Relaxed structures from a DFT study of P substituting for Ni at the (101) twin boundary in MnP-type NiSi

They can include metastable forms and reference structures, such as a clean host or a free molecule. Learned potentials proposed many of the starting structures, and made any amorphous part.

A periodic cell (Ni111PSi112), relaxed in r2SCAN with the first 40 atoms held:
224
Lattice="6.6893 7.5588 0 -6.6893 7.5588 0 0 0 26.6576" pbc="T T T"
Si -4.18 5.128 0.208
Si 2.509 5.129 0.208
Si -0.836 4.463 0.3
Ni -2.244 6.385 0.345
Ni 0.572 6.385 0.345
Ni 4.445 6.385 0.345
Si -0.836 12.023 0.3
Ni 0.572 13.943 0.345
Ni -2.636 4.137 1.7
Ni 0.964 4.137 1.699
Ni -2.636 11.696 1.7
Ni 0.964 11.696 1.699
Si 0.841 1.821 1.822
Ni -4.182 7.773 1.778
Ni 2.507 7.773 1.778
Si -2.514 9.378 1.822
Si 0.841 9.38 1.822
Si 4.175 9.378 1.822
Ni -0.835 7.816 1.908
Ni 5.854 7.816 1.908
Ni -0.835 4.036 24.75
Ni -0.835 11.595 24.75
Si -2.514 5.599 24.836
Si 0.841 5.6 24.835
Si 4.175 5.599 24.836
Si 0.841 13.159 24.835
Ni 2.507 3.994 24.88
Ni 2.507 11.553 24.88
Ni -5.725 7.917 24.958
Ni -2.636 7.916 24.958
Ni 0.964 7.916 24.958
Ni 4.053 7.916 24.958
Ni -2.244 2.605 26.313
Ni 0.572 2.605 26.313
Ni -2.244 10.165 26.313
Ni 0.572 10.164 26.313
Si -0.836 8.243 26.357
Si 5.853 8.243 26.357
Si -4.18 8.908 26.449
Si 2.509 8.908 26.449
Si -2.504 6.305 2.585
Si 0.831 6.303 2.585
Si 4.183 6.306 2.582
Si 0.833 13.863 2.582
Si -0.835 4.369 3.195
Si -0.836 11.933 3.186
Si 2.511 4.409 3.316
Si 2.505 11.967 3.315
Si -4.176 8.866 3.822
Si 2.502 8.867 3.824
Si -0.834 1.312 3.88
Si -0.837 8.86 3.884
Ni -2.509 2.873 4.018
Ni 0.837 2.872 4.021
Ni -2.5 10.429 4.024
Ni 0.825 10.428 4.024
Ni -4.182 6.614 4.131
Ni -0.836 6.576 4.14
Ni 2.508 6.614 4.133
Ni -0.836 14.142 4.134
Ni 4.173 8.226 5.444
Ni -0.831 4.377 5.501
Ni 2.522 4.382 5.546
Ni -5.835 8.227 5.452
Ni -2.513 8.217 5.455
Ni 0.839 8.22 5.46
Ni -0.834 11.93 5.492
Ni 2.497 11.943 5.543
Si -2.51 5.955 5.689
Si 0.841 5.961 5.696
Si 4.19 5.965 5.678
Si 0.832 13.527 5.686
Si -2.514 2.877 6.282
Si 0.853 2.877 6.287
Si -2.501 10.416 6.289
Si 0.824 10.422 6.293
Si -0.831 0.956 6.987
Si -4.178 8.499 7.038
Si -0.838 8.488 7.037
Si 2.511 8.501 7.023
Si -0.828 5.415 7.633
Si -0.843 12.951 7.612
Si -4.205 5.423 7.664
Si 2.538 5.42 7.664
Ni -0.829 3.15 7.839
Ni -5.878 7.003 7.816
Ni -2.512 6.991 7.8
Ni 0.851 6.996 7.821
Ni 4.199 7.001 7.791
Ni 2.529 3.153 7.868
Ni -0.848 10.696 7.87
Ni 2.497 10.709 7.851
Ni -2.506 4.775 9.169
Ni 0.852 4.798 9.178
Ni -2.471 12.318 9.223
Ni 0.795 12.342 9.184
Ni -0.831 0.971 9.267
Ni -4.166 8.513 9.3
Ni -0.844 8.493 9.313
Ni 2.52 8.487 9.292
Si 0.855 2.513 9.418
Si 0.826 10.051 9.428
Si 4.175 10.065 9.41
Si -2.496 10.075 9.517
Si 4.345 6.982 10.04
Si -5.986 7.022 10.121
Si -2.539 6.977 10.056
Si 0.88 7.004 10.121
Si 2.511 5.042 10.738
Si -4.207 5.081 10.696
Si -0.823 5.105 10.705
Si -0.805 12.723 10.831
Si -0.865 1.969 11.396
Ni -2.49 3.611 11.399
Ni 0.799 3.556 11.407
Si 2.534 9.593 11.431
Ni 0.835 11.106 11.41
Si -0.83 9.537 11.525
Si -4.201 9.556 11.508
Ni -4.225 7.23 11.578
Ni -0.891 7.227 11.604
Ni 2.715 7.239 11.607
Ni -2.499 11.16 11.579
Ni 2.165 4.914 12.982
Ni -4.356 4.964 12.977
Ni -0.683 4.969 12.978
Si -5.976 6.796 12.974
Si 0.85 6.846 13.039
P 4.207 8.076 13.048
Ni -0.539 12.403 13.024
Si -2.56 6.592 13.076
Si 4.172 5.763 13.208
Si -2.513 9.973 13.54
Ni -0.497 1.151 13.561
Si 0.847 3.06 13.6
Si -2.525 3.625 13.582
Ni 2.205 8.73 13.639
Si 0.815 10.581 13.602
Ni -4.423 8.679 13.664
Ni -0.621 8.666 13.691
Ni 2.629 3.381 15.03
Ni -0.967 10.911 15.05
Ni -0.857 3.456 15.062
Ni 4.197 7.245 15.134
Ni 2.51 11.008 15.071
Si 2.477 5.682 15.186
Si -4.202 5.761 15.172
Si -0.841 5.763 15.181
Ni -5.903 7.278 15.214
Ni -2.523 7.342 15.168
Si -0.81 13.205 15.199
Ni 0.854 7.286 15.253
Si -0.826 1.283 15.867
Si -4.214 8.783 15.922
Si -0.829 8.776 15.949
Si 2.505 8.827 15.899
Si -2.513 3.145 16.593
Si 0.869 3.176 16.56
Si 0.792 10.72 16.572
Si -2.518 10.681 16.655
Si -2.518 6.233 17.182
Si 0.839 6.231 17.236
Si 4.187 6.234 17.199
Si 0.821 13.797 17.219
Ni -0.842 4.679 17.364
Ni 2.515 4.672 17.374
Ni 4.191 8.503 17.432
Ni -0.842 12.219 17.387
Ni 2.499 12.238 17.361
Ni 0.806 0.963 17.466
Ni -2.525 8.487 17.479
Ni 0.854 8.517 17.482
Ni -2.511 3.186 18.848
Ni 0.83 3.184 18.843
Ni -4.19 6.891 18.786
Ni -0.844 6.888 18.793
Ni 2.518 6.895 18.794
Ni 5.844 6.891 18.8
Ni -2.516 10.734 18.881
Ni 0.833 10.734 18.85
Si -0.846 1.597 19.019
Si -0.838 9.146 19.025
Si -4.198 9.154 19.015
Si 2.519 9.161 19.007
Si -0.841 4.687 19.635
Si 2.505 4.693 19.641
Si 2.505 12.249 19.629
Si -0.836 12.241 19.651
Si -2.513 6.621 20.365
Si 0.831 6.625 20.362
Si 4.183 6.615 20.371
Si 0.83 14.178 20.366
Si 0.834 2.161 20.971
Si -2.511 9.707 20.985
Si 0.834 9.713 20.974
Si 4.181 9.719 20.966
Ni -4.188 8.128 21.121
Ni 2.512 8.131 21.115
Ni -2.518 4.421 21.205
Ni 0.837 4.423 21.203
Ni -0.837 8.13 21.162
Ni 5.851 8.134 21.155
Ni -2.517 11.974 21.211
Ni 0.843 11.977 21.207
Ni -0.84 2.788 22.517
Ni -0.837 10.345 22.522
Ni -4.185 10.382 22.527
Ni 2.508 10.381 22.524
Ni -5.86 6.639 22.633
Ni -2.508 6.639 22.633
Ni 0.829 6.639 22.632
Ni 4.185 6.637 22.635
Si -4.182 5.075 22.831
Si -0.84 5.077 22.773
Si 2.505 5.076 22.832
Si -0.837 12.633 22.775
Si -4.183 8.179 23.346
Si 2.508 8.177 23.343
Si -0.837 8.143 23.468
Si 5.852 8.144 23.464
Si 0.83 2.521 24.073
Si -2.507 10.081 24.075
Si 0.833 10.079 24.073
Si 4.183 10.08 24.074

A periodic cell (Ni111PSi112), relaxed in r2SCAN with the first 40 atoms held:
224
Lattice="6.6893 7.5588 0 -6.6893 7.5588 0 0 0 26.6576" pbc="T T T"
Si -4.18 5.128 0.208
Si 2.509 5.129 0.208
Si -0.836 4.463 0.3
Ni -2.244 6.385 0.345
Ni 0.572 6.385 0.345
Ni 4.445 6.385 0.345
Si -0.836 12.023 0.3
Ni 0.572 13.943 0.345
Ni -2.636 4.137 1.7
Ni 0.964 4.137 1.699
Ni -2.636 11.696 1.7
Ni 0.964 11.696 1.699
Si 0.841 1.821 1.822
Ni -4.182 7.773 1.778
Ni 2.507 7.773 1.778
Si -2.514 9.378 1.822
Si 0.841 9.38 1.822
Si 4.175 9.378 1.822
Ni -0.835 7.816 1.908
Ni 5.854 7.816 1.908
Ni -0.835 4.036 24.75
Ni -0.835 11.595 24.75
Si -2.514 5.599 24.836
Si 0.841 5.6 24.835
Si 4.175 5.599 24.836
Si 0.841 13.159 24.835
Ni 2.507 3.994 24.88
Ni 2.507 11.553 24.88
Ni -5.725 7.917 24.958
Ni -2.636 7.916 24.958
Ni 0.964 7.916 24.958
Ni 4.053 7.916 24.958
Ni -2.244 2.605 26.313
Ni 0.572 2.605 26.313
Ni -2.244 10.165 26.313
Ni 0.572 10.164 26.313
Si -0.836 8.243 26.357
Si 5.853 8.243 26.357
Si -4.18 8.908 26.449
Si 2.509 8.908 26.449
Si -2.508 6.305 2.584
Si 0.83 6.304 2.582
Si 4.182 6.306 2.582
Si 0.831 13.862 2.585
Si -0.834 4.372 3.194
Si -0.84 11.932 3.194
Si 2.507 4.41 3.31
Si 2.506 11.964 3.315
Si -4.182 8.86 3.827
Si 2.504 8.871 3.824
Si -0.833 1.309 3.88
Si -0.845 8.866 3.879
Ni -2.502 2.874 4.018
Ni 0.835 2.869 4.024
Ni -2.511 10.429 4.024
Ni 0.822 10.431 4.02
Ni -4.184 6.611 4.134
Ni -0.838 6.578 4.138
Ni 2.504 6.618 4.128
Ni -0.839 14.138 4.139
Ni 4.176 8.226 5.444
Ni -0.826 4.383 5.502
Ni 2.508 4.369 5.535
Ni -5.845 8.22 5.46
Ni -2.515 8.217 5.455
Ni 0.829 8.225 5.452
Ni -0.848 11.94 5.505
Ni 2.503 11.936 5.542
Si -2.504 5.955 5.689
Si 0.838 5.966 5.686
Si 4.174 5.963 5.677
Si 0.829 13.52 5.696
Si -2.5 2.877 6.282
Si 0.84 2.863 6.292
Si -2.512 10.415 6.289
Si 0.812 10.435 6.286
Si -4.18 8.493 7.041
Si -0.839 8.492 7.032
Si 2.502 8.521 6.992
Si 5.848 8.495 7.018
Si -4.193 5.423 7.645
Si 2.512 5.399 7.625
Si -0.816 5.415 7.65
Si -0.868 12.971 7.65
Ni -0.828 3.147 7.847
Ni -5.875 6.996 7.821
Ni -2.507 6.99 7.8
Ni 0.855 7.003 7.816
Ni 4.16 7.001 7.791
Ni 2.497 10.712 7.844
Ni 2.517 3.14 7.875
Ni -0.859 10.708 7.862
Ni -2.509 4.775 9.17
Ni 0.874 4.781 9.184
Ni 4.147 4.758 9.222
Ni 0.819 12.356 9.178
Ni -4.172 8.494 9.313
Ni -0.851 8.512 9.299
Ni 2.504 8.53 9.268
Ni 5.84 8.485 9.292
Si 0.843 2.491 9.429
Si 0.815 10.071 9.419
Si 4.186 10.066 9.409
Si -2.52 10.074 9.517
Si 4.015 6.98 10.041
Si -5.9 7.005 10.121
Si -2.478 6.977 10.057
Si 0.966 7.021 10.12
Si -4.194 5.105 10.705
Si -0.809 5.082 10.698
Si -0.838 12.601 10.738
Si 2.478 5.158 10.827
Si -0.867 2.031 11.43
Ni 0.831 3.546 11.411
Ni -2.527 3.611 11.4
Si 2.535 9.53 11.397
Ni 0.869 11.114 11.407
Si -4.191 9.539 11.526
Si -0.819 9.553 11.507
Ni -4.129 7.228 11.603
Ni -0.792 7.229 11.579
Ni 5.643 7.235 11.609
Ni -2.517 11.159 11.578
Ni 2.209 4.846 13.023
Ni -4.334 4.969 12.977
Ni -0.659 4.966 12.979
Si -5.867 6.846 13.04
Si 0.96 6.799 12.974
Ni -0.495 12.473 12.982
Si -2.459 6.595 13.076
P 4.157 8.082 13.052
Si 4.188 5.766 13.207
Si -2.505 9.974 13.54
Ni -0.531 1.17 13.641
Si 0.859 3.022 13.602
Si -2.494 3.63 13.583
Ni 2.17 8.712 13.563
Si 0.825 10.62 13.601
Ni -4.395 8.666 13.692
Ni -0.595 8.679 13.664
Ni -0.96 10.942 15.028
Ni 2.639 3.353 15.051
Ni -0.838 3.45 15.07
Ni 4.163 7.246 15.133
Ni 2.529 11.016 15.064
Si 2.479 5.648 15.197
Si -4.18 5.765 15.18
Si -0.818 5.761 15.175
Ni -2.495 7.343 15.169
Ni 0.883 7.279 15.215
Si -0.808 13.241 15.188
Ni -5.875 7.286 15.254
Si -0.832 1.27 15.9
Si -0.803 8.785 15.921
Si 2.498 8.843 15.869
Si -4.188 8.776 15.95
Si -2.502 3.146 16.593
Si 0.879 3.161 16.572
Si 0.799 10.737 16.56
Si -2.498 10.682 16.655
Si -2.497 6.233 17.183
Si 0.851 6.239 17.219
Si 4.175 6.236 17.199
Si 0.832 13.791 17.238
Ni -0.826 4.678 17.362
Ni 2.515 4.661 17.387
Ni 4.171 8.504 17.432
Ni -0.843 12.231 17.375
Ni 2.515 12.239 17.363
Ni 0.816 0.959 17.483
Ni -2.487 8.488 17.479
Ni 0.863 8.523 17.466
Ni -2.507 3.187 18.849
Ni -4.173 6.891 18.789
Ni -0.828 6.888 18.792
Ni 2.514 6.896 18.795
Ni 5.841 6.893 18.798
Ni 0.836 10.743 18.843
Ni 0.835 3.176 18.851
Ni -2.503 10.735 18.882
Si -0.849 1.595 19.02
Si -0.822 9.147 19.03
Si -4.181 9.154 19.012
Si 2.516 9.165 19.006
Si -0.833 4.685 19.634
Si 2.508 4.69 19.646
Si -0.834 12.247 19.645
Si 2.513 12.252 19.63
Si -5.855 6.625 20.361
Si -2.5 6.621 20.365
Si 0.836 6.62 20.367
Si 4.182 6.616 20.371
Si 0.838 2.155 20.974
Si -2.504 9.707 20.985
Si 0.837 9.72 20.971
Si 4.184 9.719 20.966
Ni -4.179 8.128 21.119
Ni 2.511 8.133 21.114
Ni -2.511 4.422 21.206
Ni 0.84 4.418 21.207
Ni -0.829 8.13 21.164
Ni 5.851 8.133 21.156
Ni -2.512 11.975 21.212
Ni 0.846 11.982 21.203
Ni -0.838 2.786 22.518
Ni -0.833 10.346 22.522
Ni -4.181 10.382 22.528
Ni 2.509 10.383 22.523
Ni -5.857 6.639 22.631
Ni -2.503 6.64 22.634
Ni 0.832 6.639 22.634
Ni 4.185 6.638 22.635
Si -4.179 5.077 22.83
Si -0.837 5.076 22.774
Si 2.507 5.075 22.832
Si -0.834 12.635 22.775
Si -4.181 8.179 23.345
Si 2.509 8.178 23.343
Si -0.835 8.143 23.469
Si 5.853 8.143 23.465
Si 0.831 2.521 24.072
Si -2.505 10.081 24.075
Si 0.835 10.079 24.074
Si 4.184 10.08 24.074

A periodic cell (Ni111PSi112), relaxed in r2SCAN with the first 40 atoms held:
224
Lattice="6.6893 7.5588 0 -6.6893 7.5588 0 0 0 26.6576" pbc="T T T"
Si -4.18 5.128 0.208
Si 2.509 5.129 0.208
Si -0.836 4.463 0.3
Ni -2.244 6.385 0.345
Ni 0.572 6.385 0.345
Ni 4.445 6.385 0.345
Si -0.836 12.023 0.3
Ni 0.572 13.943 0.345
Ni -2.636 4.137 1.7
Ni 0.964 4.137 1.699
Ni -2.636 11.696 1.7
Ni 0.964 11.696 1.699
Si 0.841 1.821 1.822
Ni -4.182 7.773 1.778
Ni 2.507 7.773 1.778
Si -2.514 9.378 1.822
Si 0.841 9.38 1.822
Si 4.175 9.378 1.822
Ni -0.835 7.816 1.908
Ni 5.854 7.816 1.908
Ni -0.835 4.036 24.75
Ni -0.835 11.595 24.75
Si -2.514 5.599 24.836
Si 0.841 5.6 24.835
Si 4.175 5.599 24.836
Si 0.841 13.159 24.835
Ni 2.507 3.994 24.88
Ni 2.507 11.553 24.88
Ni -5.725 7.917 24.958
Ni -2.636 7.916 24.958
Ni 0.964 7.916 24.958
Ni 4.053 7.916 24.958
Ni -2.244 2.605 26.313
Ni 0.572 2.605 26.313
Ni -2.244 10.165 26.313
Ni 0.572 10.164 26.313
Si -0.836 8.243 26.357
Si 5.853 8.243 26.357
Si -4.18 8.908 26.449
Si 2.509 8.908 26.449
Si -2.504 6.301 2.583
Si 0.832 6.3 2.585
Si 4.181 6.301 2.583
Si 0.832 13.86 2.584
Si -0.838 4.362 3.194
Si -0.839 11.923 3.189
Si 2.51 4.397 3.315
Si 2.51 11.958 3.312
Si -4.179 8.857 3.827
Si 2.506 8.855 3.829
Si -0.84 1.298 3.884
Si -0.836 8.854 3.885
Ni -2.508 2.858 4.03
Ni 0.83 2.859 4.026
Ni -2.503 10.417 4.03
Ni 0.83 10.419 4.022
Ni -4.178 6.603 4.13
Ni -0.839 6.567 4.139
Ni 2.507 6.603 4.133
Ni -0.841 14.125 4.135
Ni -5.847 8.199 5.441
Ni -0.84 4.353 5.501
Ni 2.513 4.351 5.542
Ni -2.511 8.206 5.46
Ni 0.841 8.194 5.453
Ni 4.171 8.206 5.46
Ni -0.839 11.91 5.495
Ni 2.512 11.907 5.537
Si -2.508 5.942 5.688
Si 0.835 5.929 5.68
Si 4.182 5.942 5.688
Si 0.835 13.488 5.665
Si -2.508 2.846 6.307
Si 0.832 2.843 6.294
Si -2.505 10.405 6.307
Si 0.832 10.393 6.285
Si -4.182 8.483 7.016
Si -0.834 8.46 7.033
Si 2.504 8.465 7.037
Si 5.853 8.477 7.011
Si -4.185 5.378 7.635
Si -0.847 5.373 7.632
Si 2.517 5.38 7.645
Si -0.835 12.93 7.622
Ni 0.833 6.946 7.792
Ni -5.856 6.967 7.759
Ni -2.514 6.958 7.822
Ni 4.184 6.958 7.821
Ni -0.826 3.113 7.869
Ni 2.494 3.115 7.874
Ni -0.818 10.669 7.87
Ni 2.488 10.671 7.873
Ni -2.524 4.745 9.189
Ni 0.835 4.713 9.199
Ni 4.2 4.745 9.188
Ni 0.835 12.266 9.199
Ni -4.191 8.442 9.276
Ni -0.811 8.437 9.308
Ni 2.483 8.437 9.307
Ni 5.864 8.444 9.274
Si -2.483 10.003 9.408
Si 4.154 10.002 9.408
Si 0.835 10.019 9.515
Si 0.836 2.529 9.655
Si -5.855 6.896 9.966
Si 0.835 6.87 10.03
Si -2.54 6.964 10.126
Si 4.214 6.964 10.125
Si -4.17 5.004 10.744
Si -0.827 4.969 10.731
Si 2.5 4.971 10.73
Si -0.847 12.565 10.745
Si -0.86 1.942 11.359
Ni -2.477 3.497 11.424
Si -4.158 9.501 11.36
Ni -2.543 11.057 11.424
Si -0.842 9.499 11.508
Si 2.511 9.498 11.507
Ni -0.751 7.169 11.606
Ni 2.422 7.169 11.605
Ni 0.835 11.118 11.558
Ni -4.382 7.202 11.656
Ni 6.052 7.202 11.657
Ni -3.893 4.932 12.979
Ni -1.034 4.975 13.01
Ni 2.705 4.976 13.009
Si -2.509 6.846 13.043
Si 4.18 6.846 13.043
Ni -1.124 12.49 12.98
Si 0.835 1.146 13.072
Si 0.836 6.558 13.143
Si 0.836 13.557 13.145
P 0.836 3.753 13.344
Si 0.836 10.025 13.547
Si -2.545 3.122 13.65
Ni -3.734 8.763 13.625
Ni 5.404 8.764 13.622
Si -2.473 10.68 13.649
Ni -1.048 8.7 13.682
Ni 2.72 8.7 13.682
Ni -0.725 3.501 15.026
Ni 2.397 3.501 15.026
Ni -0.696 11.002 15.041
Ni 2.368 11.002 15.042
Ni -5.853 7.362 15.061
Si -4.168 5.75 15.168
Si -0.843 5.805 15.212
Si 2.513 5.805 15.212
Ni 0.835 7.381 15.189
Si -0.851 13.31 15.168
Ni -2.517 7.327 15.256
Ni 4.188 7.328 15.255
Si -0.831 1.311 15.858
Si -0.851 8.849 15.937
Si 2.524 8.847 15.937
Si -4.185 8.869 15.86
Si -2.511 3.235 16.53
Si -2.504 10.794 16.53
Si 0.835 3.173 16.637
Si 0.835 10.738 16.663
Si -2.517 6.286 17.241
Si 0.836 6.281 17.212
Si 4.19 6.287 17.24
Si 0.836 13.844 17.155
Ni 0.835 0.972 17.431
Ni -0.834 4.721 17.37
Ni 2.508 4.722 17.369
Ni -0.834 12.279 17.365
Ni 2.507 12.279 17.364
Ni 0.836 8.537 17.48
Ni -2.537 8.581 17.461
Ni 4.214 8.581 17.46
Ni -2.501 3.217 18.834
Ni -4.197 6.929 18.789
Ni -0.841 6.928 18.801
Ni 2.512 6.931 18.797
Ni 5.867 6.926 18.794
Ni -2.517 10.775 18.835
Ni 0.834 3.221 18.866
Ni 0.834 10.773 18.884
Si -0.825 1.627 19.02
Si -4.194 9.194 19.008
Si -0.849 9.186 19.021
Si 2.52 9.194 19.009
Si -4.179 4.723 19.631
Si -0.839 4.721 19.642
Si 2.511 4.727 19.637
Si -0.839 12.276 19.636
Si -5.857 6.64 20.371
Si -2.513 6.65 20.365
Si 4.191 6.65 20.365
Si 0.833 6.651 20.369
Si 0.836 2.183 20.973
Si -2.508 9.743 20.966
Si 0.835 9.73 20.981
Si 4.184 9.743 20.966
Ni -4.183 8.156 21.114
Ni 2.515 8.156 21.118
Ni -2.516 4.444 21.201
Ni 0.842 4.447 21.208
Ni -0.841 8.157 21.159
Ni 5.856 8.156 21.155
Ni -2.512 12.003 21.201
Ni 0.842 11.997 21.207
Ni -0.838 2.8 22.518
Ni 2.508 2.836 22.524
Ni -0.839 10.357 22.521
Ni 2.51 10.392 22.527
Ni -5.859 6.649 22.634
Ni -2.507 6.65 22.634
Ni 4.186 6.65 22.634
Ni 0.831 6.652 22.635
Si -4.182 5.085 22.833
Si -0.838 5.088 22.777
Si 2.509 5.088 22.832
Si -0.837 12.644 22.778
Si -4.182 8.187 23.343
Si 2.51 8.187 23.345
Si -0.839 8.15 23.466
Si 5.853 8.151 23.464
Si 0.832 2.525 24.073
Si -2.507 10.083 24.075
Si 0.832 10.083 24.074
Si 4.185 10.083 24.074

A periodic cell (Ni111PSi112), relaxed in r2SCAN with the first 40 atoms held:
224
Lattice="6.6893 7.5588 0 -6.6893 7.5588 0 0 0 26.6576" pbc="T T T"
Si -4.18 5.128 0.208
Si 2.509 5.129 0.208
Si -0.836 4.463 0.3
Ni -2.244 6.385 0.345
Ni 0.572 6.385 0.345
Ni 4.445 6.385 0.345
Si -0.836 12.023 0.3
Ni 0.572 13.943 0.345
Ni -2.636 4.137 1.7
Ni 0.964 4.137 1.699
Ni -2.636 11.696 1.7
Ni 0.964 11.696 1.699
Si 0.841 1.821 1.822
Ni -4.182 7.773 1.778
Ni 2.507 7.773 1.778
Si -2.514 9.378 1.822
Si 0.841 9.38 1.822
Si 4.175 9.378 1.822
Ni -0.835 7.816 1.908
Ni 5.854 7.816 1.908
Ni -0.835 4.036 24.75
Ni -0.835 11.595 24.75
Si -2.514 5.599 24.836
Si 0.841 5.6 24.835
Si 4.175 5.599 24.836
Si 0.841 13.159 24.835
Ni 2.507 3.994 24.88
Ni 2.507 11.553 24.88
Ni -5.725 7.917 24.958
Ni -2.636 7.916 24.958
Ni 0.964 7.916 24.958
Ni 4.053 7.916 24.958
Ni -2.244 2.605 26.313
Ni 0.572 2.605 26.313
Ni -2.244 10.165 26.313
Ni 0.572 10.164 26.313
Si -0.836 8.243 26.357
Si 5.853 8.243 26.357
Si -4.18 8.908 26.449
Si 2.509 8.908 26.449
Si -2.51 6.303 2.584
Si 0.832 6.303 2.583
Si 4.185 6.303 2.583
Si 0.83 13.859 2.584
Si -0.838 4.368 3.186
Si -0.838 11.925 3.195
Si 2.51 4.402 3.311
Si 2.506 11.961 3.315
Si -4.184 8.858 3.825
Si 2.507 8.86 3.824
Si -0.836 1.302 3.881
Si -0.841 8.857 3.882
Ni -2.506 2.864 4.02
Ni 0.83 2.866 4.018
Ni -2.507 10.42 4.024
Ni 0.827 10.421 4.023
Ni -4.187 6.605 4.136
Ni -0.84 6.569 4.133
Ni 2.51 6.607 4.129
Ni -0.838 14.129 4.14
Ni -5.85 8.208 5.447
Ni 0.84 8.204 5.446
Ni 4.18 8.208 5.446
Ni -0.84 4.359 5.489
Ni 2.51 4.358 5.537
Ni -2.522 8.206 5.453
Ni -0.837 11.921 5.505
Ni 2.503 11.922 5.545
Si -2.51 5.944 5.682
Si 0.835 5.936 5.669
Si 4.181 5.947 5.688
Si 0.83 13.507 5.695
Si 0.832 2.849 6.284
Si -2.508 2.852 6.288
Si -2.511 10.409 6.292
Si 0.826 10.407 6.287
Si -4.191 8.478 7.028
Si -0.843 8.478 7.011
Si 2.514 8.484 7.007
Si 5.852 8.476 7.019
Si -0.841 5.383 7.618
Si -0.838 12.947 7.643
Si -4.205 5.392 7.665
Si 2.521 5.383 7.65
Ni -5.866 6.971 7.813
Ni -2.515 6.973 7.803
Ni 0.838 6.972 7.766
Ni 4.176 6.971 7.814
Ni -0.835 3.121 7.857
Ni 2.504 3.123 7.865
Ni -0.842 10.682 7.859
Ni 2.495 10.688 7.853
Ni 0.831 4.735 9.172
Ni -2.513 4.764 9.166
Ni -2.466 12.324 9.203
Ni 0.788 12.304 9.237
Ni -4.193 8.471 9.292
Ni -0.835 8.48 9.279
Ni 2.502 8.462 9.268
Ni 5.848 8.477 9.285
Si -2.516 10.034 9.433
Si 4.172 10.034 9.412
Si 0.829 2.475 9.467
Si 0.838 10.037 9.454
Si 0.82 6.934 9.991
Si -5.874 6.936 10.07
Si -2.469 6.981 10.082
Si 4.137 6.966 10.098
Si -0.853 5.043 10.72
Si 2.517 5.035 10.719
Si -4.164 5.079 10.723
Si -0.853 12.605 10.944
Ni -2.537 3.534 11.396
Si 2.548 9.473 11.448
Ni -2.528 11.106 11.41
Si -0.853 1.996 11.481
Ni 0.819 3.586 11.476
Si -4.199 9.541 11.491
Si -0.874 9.533 11.468
Ni 0.88 11.066 11.508
Ni -4.194 7.239 11.579
Ni -0.717 7.211 11.616
Ni 2.346 7.191 11.614
Ni 5.847 7.262 11.563
Ni -1.087 4.928 12.969
Ni 2.678 4.918 12.968
Ni -3.876 4.987 13.015
Si 4.141 6.845 12.982
Si 0.806 6.225 13.109
Si -2.484 6.867 13.052
Si -5.869 7.037 13.081
P 0.656 12.159 13.405
Si 0.836 2.729 13.527
Si 0.828 9.694 13.458
Si -2.521 3.061 13.598
Si -2.533 10.636 13.59
Ni -0.961 1.144 13.663
Ni -4.057 8.708 13.68
Ni -1.145 8.742 13.664
Ni 2.8 8.709 13.661
Ni -0.781 3.438 15.04
Ni 2.44 3.44 15.049
Ni 2.286 11.038 14.975
Ni -0.622 11.055 14.97
Si 2.518 5.747 15.123
Si -0.843 5.751 15.139
Ni 0.836 7.357 15.09
Si -4.168 5.81 15.243
Ni -2.494 7.345 15.244
Ni 4.228 7.267 15.186
Ni -5.866 7.376 15.256
Si -0.803 13.316 15.326
Si -0.85 1.307 15.93
Si -0.821 8.843 15.908
Si 2.526 8.809 15.885
Si -4.17 8.858 15.939
Si -2.553 3.21 16.522
Si -2.466 10.781 16.525
Si 0.827 3.187 16.623
Si 0.846 10.703 16.688
Si 0.836 6.262 17.144
Si -2.495 6.286 17.227
Si 4.167 6.267 17.235
Ni 2.51 4.706 17.349
Si 0.845 13.83 17.254
Ni -0.847 4.711 17.352
Ni 4.168 8.547 17.45
Ni -0.827 12.247 17.4
Ni 2.523 12.262 17.373
Ni 0.835 0.988 17.487
Ni 0.854 8.512 17.453
Ni -2.486 8.573 17.468
Ni -2.523 3.208 18.834
Ni -4.169 6.923 18.804
Ni -0.819 6.917 18.788
Ni 2.498 6.915 18.784
Ni 5.843 6.916 18.814
Ni -2.49 10.768 18.837
Ni 0.83 3.206 18.863
Ni 0.846 10.768 18.897
Si -0.851 1.62 19.017
Si -4.169 9.195 19.009
Si -0.822 9.173 19.032
Si 2.509 9.176 19.023
Si -4.169 4.724 19.649
Si -0.836 4.706 19.625
Si 2.507 4.707 19.619
Si -0.838 12.269 19.669
Si -5.856 6.645 20.371
Si -2.492 6.644 20.367
Si 0.836 6.632 20.368
Si 4.174 6.638 20.368
Si 0.835 2.167 20.974
Si -2.505 9.736 20.968
Si 0.84 9.728 20.993
Si 4.185 9.737 20.965
Ni 2.512 8.142 21.12
Ni -4.175 8.152 21.116
Ni -2.502 4.438 21.202
Ni 0.841 4.431 21.2
Ni -0.832 8.147 21.161
Ni 5.849 8.153 21.16
Ni -2.526 11.995 21.205
Ni 0.849 11.997 21.216
Ni -0.837 2.795 22.52
Ni -4.182 10.389 22.526
Ni -0.839 10.356 22.522
Ni 2.514 10.392 22.528
Ni -5.858 6.647 22.637
Ni -2.499 6.646 22.634
Ni 0.832 6.646 22.633
Ni 4.18 6.644 22.636
Si -4.176 5.086 22.834
Si -0.832 5.082 22.778
Si 2.504 5.08 22.834
Si -0.84 12.644 22.777
Si -4.179 8.183 23.343
Si 2.509 8.185 23.346
Si -0.837 8.148 23.468
Si 5.851 8.147 23.465
Si 0.832 2.522 24.073
Si -2.507 10.082 24.075
Si 0.833 10.083 24.073
Si 4.186 10.082 24.076
